Relaxed structures from a DFT study of C2H5 adsorbed on Al/Ni-terminated NiAl(110)

They can include metastable forms and reference structures, such as a clean host or a free molecule. Learned potentials proposed many of the starting structures, and made any amorphous part.

A slab (Al32C2H5Ni32), relaxed in rev-vdW-DF2 with the first 32 atoms held:
71
Lattice="9.9787 0 0 -3.3262 9.408 0 0 0 22.5" pbc="T T F"
Ni 0 0 6
Al 2.495 0 6
Ni 4.989 0 6
Al 7.484 0 6
Al -0.832 2.352 6
Ni 1.663 2.352 6
Al 4.158 2.352 6
Ni 6.652 2.352 6
Ni -1.663 4.704 6
Al 0.832 4.704 6
Ni 3.326 4.704 6
Al 5.821 4.704 6
Al -2.495 7.056 6
Ni 0 7.056 6
Al 2.495 7.056 6
Ni 4.989 7.056 6
Al 0.832 1.176 8.037
Ni 3.326 1.176 8.037
Al 5.821 1.176 8.037
Ni 8.316 1.176 8.037
Ni 0 3.528 8.037
Al 2.495 3.528 8.037
Ni 4.989 3.528 8.037
Al 7.484 3.528 8.037
Al -0.832 5.88 8.037
Ni 1.663 5.88 8.037
Al 4.158 5.88 8.037
Ni 6.653 5.88 8.037
Ni -1.663 8.232 8.037
Al 0.832 8.232 8.037
Ni 3.326 8.232 8.037
Al 5.821 8.232 8.037
Ni 5.002 0.001 10.017
Al -0.824 2.337 10.042
Ni 1.671 2.34 10.028
Ni 6.656 2.339 10.017
Ni 3.34 4.701 10.028
Ni 5.016 7.04 10.037
Al 2.511 7.054 10.043
Ni -3.303 9.388 10.037
Al 4.165 9.403 10.047
Al 4.163 2.348 10.058
Ni -1.645 4.708 10.059
Al 0.85 4.691 10.052
Al 5.838 4.701 10.082
Al -2.478 7.044 10.07
Ni 0.002 7.037 10.059
Al -0.823 9.393 10.081
Ni 3.351 1.182 11.99
Ni 8.329 1.175 11.974
Ni 0.01 3.501 11.961
Ni 4.991 3.502 11.99
Ni 1.691 5.879 11.963
Ni 6.652 5.87 12.046
Ni -1.653 8.237 12.044
Ni 3.331 8.219 11.974
Al 7.487 3.484 12.117
Al 0.874 8.243 12.119
Al 5.778 8.263 12.084
Al 0.849 1.174 12.157
Al 5.836 1.165 12.163
Al 2.502 3.522 12.168
Al -0.777 5.841 12.166
Al 4.165 5.864 12.157
C -1.86 6.596 13.829
H 7.06 6.269 13.994
H -1.897 7.702 13.999
H -0.988 4.88 14.909
H 0.044 6.318 14.911
C -1.003 5.98 14.963
H -1.407 6.269 15.946

A slab (Al32C2H5Ni32), relaxed in rev-vdW-DF2 with the first 32 atoms held:
71
Lattice="9.9787 0 0 -3.3262 9.408 0 0 0 22.5" pbc="T T F"
Ni 0 0 6
Al 2.495 0 6
Ni 4.989 0 6
Al 7.484 0 6
Al -0.832 2.352 6
Ni 1.663 2.352 6
Al 4.158 2.352 6
Ni 6.652 2.352 6
Ni -1.663 4.704 6
Al 0.832 4.704 6
Ni 3.326 4.704 6
Al 5.821 4.704 6
Al -2.495 7.056 6
Ni 0 7.056 6
Al 2.495 7.056 6
Ni 4.989 7.056 6
Al 0.832 1.176 8.037
Ni 3.326 1.176 8.037
Al 5.821 1.176 8.037
Ni 8.316 1.176 8.037
Ni 0 3.528 8.037
Al 2.495 3.528 8.037
Ni 4.989 3.528 8.037
Al 7.484 3.528 8.037
Al -0.832 5.88 8.037
Ni 1.663 5.88 8.037
Al 4.158 5.88 8.037
Ni 6.653 5.88 8.037
Ni -1.663 8.232 8.037
Al 0.832 8.232 8.037
Ni 3.326 8.232 8.037
Al 5.821 8.232 8.037
Ni 6.665 2.348 10.026
Al -2.487 7.04 10.047
Ni 5.003 7.048 10.021
Ni 0.012 7.05 10.013
Al 2.515 7.069 10.029
Al -0.829 9.395 10.038
Ni 1.672 9.404 10.024
Ni 6.645 9.384 10.008
Al -0.809 2.353 10.09
Ni 1.691 2.36 10.073
Al 4.172 2.351 10.054
Ni -1.641 4.685 10.051
Al 0.84 4.684 10.093
Ni 3.315 4.692 10.077
Al 5.831 4.698 10.052
Al 4.163 9.405 10.055
Ni 3.341 1.15 11.941
Ni 1.712 5.981 11.931
Ni 8.312 1.137 11.987
Ni 5.004 3.521 11.978
Ni 6.669 5.862 11.978
Ni -1.657 8.214 11.967
Ni 3.34 8.232 11.981
Al 0.829 1.107 12.08
Ni 0.006 3.506 12.093
Al -0.825 5.903 12.106
Al 5.825 1.17 12.168
Al 7.488 3.504 12.156
Al 4.19 5.882 12.151
Al 0.835 8.243 12.164
Al 5.829 8.21 12.168
Al 2.525 3.501 12.268
H 0.268 3.746 13.999
C 1.396 3.697 14.023
H 1.669 4.704 14.382
H 1.469 1.616 14.74
C 1.797 2.624 15.047
H 2.889 2.573 15.174
H 1.346 2.83 16.032

A slab (Al32C2H5Ni32), relaxed in rev-vdW-DF2 with the first 32 atoms held:
71
Lattice="9.9787 0 0 -3.3262 9.408 0 0 0 22.5" pbc="T T F"
Ni 0 0 6
Al 2.495 0 6
Ni 4.989 0 6
Al 7.484 0 6
Al -0.832 2.352 6
Ni 1.663 2.352 6
Al 4.158 2.352 6
Ni 6.652 2.352 6
Ni -1.663 4.704 6
Al 0.832 4.704 6
Ni 3.326 4.704 6
Al 5.821 4.704 6
Al -2.495 7.056 6
Ni 0 7.056 6
Al 2.495 7.056 6
Ni 4.989 7.056 6
Al 0.832 1.176 8.037
Ni 3.326 1.176 8.037
Al 5.821 1.176 8.037
Ni 8.316 1.176 8.037
Ni 0 3.528 8.037
Al 2.495 3.528 8.037
Ni 4.989 3.528 8.037
Al 7.484 3.528 8.037
Al -0.832 5.88 8.037
Ni 1.663 5.88 8.037
Al 4.158 5.88 8.037
Ni 6.653 5.88 8.037
Ni -1.663 8.232 8.037
Al 0.832 8.232 8.037
Ni 3.326 8.232 8.037
Al 5.821 8.232 8.037
Ni 1.67 2.345 10.024
Al 4.153 2.329 10.029
Al 0.845 4.706 10.037
Ni 3.336 4.695 10.013
Ni 0.021 7.071 10.008
Al 2.513 7.054 10.047
Ni -3.318 9.397 10.026
Ni 1.676 9.398 10.021
Al -0.826 2.339 10.054
Ni 6.66 2.366 10.077
Al 5.843 4.703 10.093
Ni 8.317 4.675 10.073
Al -2.488 7.034 10.09
Ni 5.014 7.042 10.051
Al -0.827 9.404 10.055
Al 4.167 9.4 10.052
Ni 4.911 3.448 11.931
Ni 0.03 3.522 11.941
Ni 3.331 1.163 11.981
Ni 8.327 1.164 11.978
Ni 1.682 5.88 11.967
Ni -1.629 8.248 11.986
Ni 3.349 8.222 11.978
Al -0.767 5.906 12.08
Al 4.139 5.866 12.106
Ni 6.676 5.883 12.093
Al 5.83 1.145 12.151
Al 0.839 1.174 12.168
Al 2.486 3.521 12.164
Al 0.855 8.232 12.168
Al 5.845 8.236 12.156
Al 7.52 3.508 12.269
C 6.96 4.508 14.022
H 6.537 5.554 13.999
H 6.102 3.914 14.383
H -1.032 5.133 14.737
C 8.105 4.49 15.047
H 8.517 3.478 15.176
H 7.761 4.849 16.031

A slab (Al32C2H5Ni32), relaxed in rev-vdW-DF2 with the first 32 atoms held:
71
Lattice="9.9787 0 0 -3.3262 9.408 0 0 0 22.5" pbc="T T F"
Ni 0 0 6
Al 2.495 0 6
Ni 4.989 0 6
Al 7.484 0 6
Al -0.832 2.352 6
Ni 1.663 2.352 6
Al 4.158 2.352 6
Ni 6.652 2.352 6
Ni -1.663 4.704 6
Al 0.832 4.704 6
Ni 3.326 4.704 6
Al 5.821 4.704 6
Al -2.495 7.056 6
Ni 0 7.056 6
Al 2.495 7.056 6
Ni 4.989 7.056 6
Al 0.832 1.176 8.037
Ni 3.326 1.176 8.037
Al 5.821 1.176 8.037
Ni 8.316 1.176 8.037
Ni 0 3.528 8.037
Al 2.495 3.528 8.037
Ni 4.989 3.528 8.037
Al 7.484 3.528 8.037
Al -0.832 5.88 8.037
Ni 1.663 5.88 8.037
Al 4.158 5.88 8.037
Ni 6.653 5.88 8.037
Ni -1.663 8.232 8.037
Al 0.832 8.232 8.037
Ni 3.326 8.232 8.037
Al 5.821 8.232 8.037
Al 9.138 2.347 10.042
Ni 1.663 2.373 10.046
Ni 6.645 2.36 10.023
Ni -1.658 4.703 10.03
Ni 3.332 4.703 10.045
Al 5.831 4.721 10.034
Ni -0.008 7.065 10.031
Ni 4.975 7.057 10.03
Ni 6.64 9.388 10.016
Al 2.492 0.022 10.105
Ni 4.949 0.024 10.073
Al 4.145 2.354 10.076
Al 0.831 4.719 10.051
Al 7.479 7.05 10.051
Al 2.483 7.065 10.059
Al 4.142 9.405 10.053
Ni 0.004 3.524 11.949
Ni 5.053 3.585 11.94
Ni 8.31 1.167 11.975
Ni 1.665 5.875 11.991
Ni 6.651 5.876 11.983
Ni -1.701 8.191 11.979
Ni 3.31 8.227 11.987
Al 0.793 1.15 12.075
Al 5.852 1.177 12.115
Ni 3.343 1.272 12.144
Al 2.494 3.529 12.184
Al 7.508 3.528 12.16
Al -0.829 5.871 12.169
Al 4.155 5.887 12.176
Al 0.809 8.231 12.158
Al 5.803 8.222 12.173
C 2.941 2.1 14.036
H 2.32 3.016 14.228
H 2.267 1.309 14.406
H 4.848 3.02 14.608
H 4.763 1.275 14.922
C 4.178 2.207 14.933
H 3.887 2.405 15.98

A slab (Al32C2H5Ni32), relaxed in rev-vdW-DF2 with the first 32 atoms held:
71
Lattice="9.9787 0 0 -3.3262 9.408 0 0 0 22.5" pbc="T T F"
Ni 0 0 6
Al 2.495 0 6
Ni 4.989 0 6
Al 7.484 0 6
Al -0.832 2.352 6
Ni 1.663 2.352 6
Al 4.158 2.352 6
Ni 6.652 2.352 6
Ni -1.663 4.704 6
Al 0.832 4.704 6
Ni 3.326 4.704 6
Al 5.821 4.704 6
Al -2.495 7.056 6
Ni 0 7.056 6
Al 2.495 7.056 6
Ni 4.989 7.056 6
Al 0.832 1.176 8.037
Ni 3.326 1.176 8.037
Al 5.821 1.176 8.037
Ni 8.316 1.176 8.037
Ni 0 3.528 8.037
Al 2.495 3.528 8.037
Ni 4.989 3.528 8.037
Al 7.484 3.528 8.037
Al -0.832 5.88 8.037
Ni 1.663 5.88 8.037
Al 4.158 5.88 8.037
Ni 6.653 5.88 8.037
Ni -1.663 8.232 8.037
Al 0.832 8.232 8.037
Ni 3.326 8.232 8.037
Al 5.821 8.232 8.037
Ni 4.997 -0.001 10.019
Al 4.157 2.358 10.041
Ni 6.643 2.355 10.018
Al 0.837 4.706 10.041
Ni 3.33 4.709 10.019
Ni 8.312 4.711 10.018
Ni 0.005 7.049 10.018
Ni 4.984 7.048 10.018
Al 7.478 7.056 10.043
Al 4.16 9.403 10.043
Ni 0.02 0.028 10.096
Ni 1.645 2.327 10.088
Al 9.145 2.352 10.072
Al 5.822 4.703 10.053
Al 2.493 7.057 10.052
Al -0.831 9.406 10.072
Ni 3.36 1.198 11.952
Ni 8.283 1.153 11.957
Ni 4.995 3.528 11.973
Ni 0.009 3.567 11.951
Ni 1.662 5.885 11.972
Ni 6.654 5.874 11.973
Ni -1.673 8.193 11.956
Ni 3.321 8.232 11.973
Al 2.509 3.547 12.134
Al 7.491 3.523 12.149
Al 0.826 8.237 12.148
Al 5.805 8.208 12.13
Al 5.821 1.176 12.161
Al -0.832 5.88 12.16
Al 4.157 5.879 12.161
Al 0.836 1.181 12.462
C 0.757 1.086 14.503
H 1.246 0.137 14.784
H -0.312 0.982 14.758
H 2.452 2.378 15.011
H 0.888 3.218 14.985
C 1.38 2.267 15.246
H 1.3 2.144 16.34
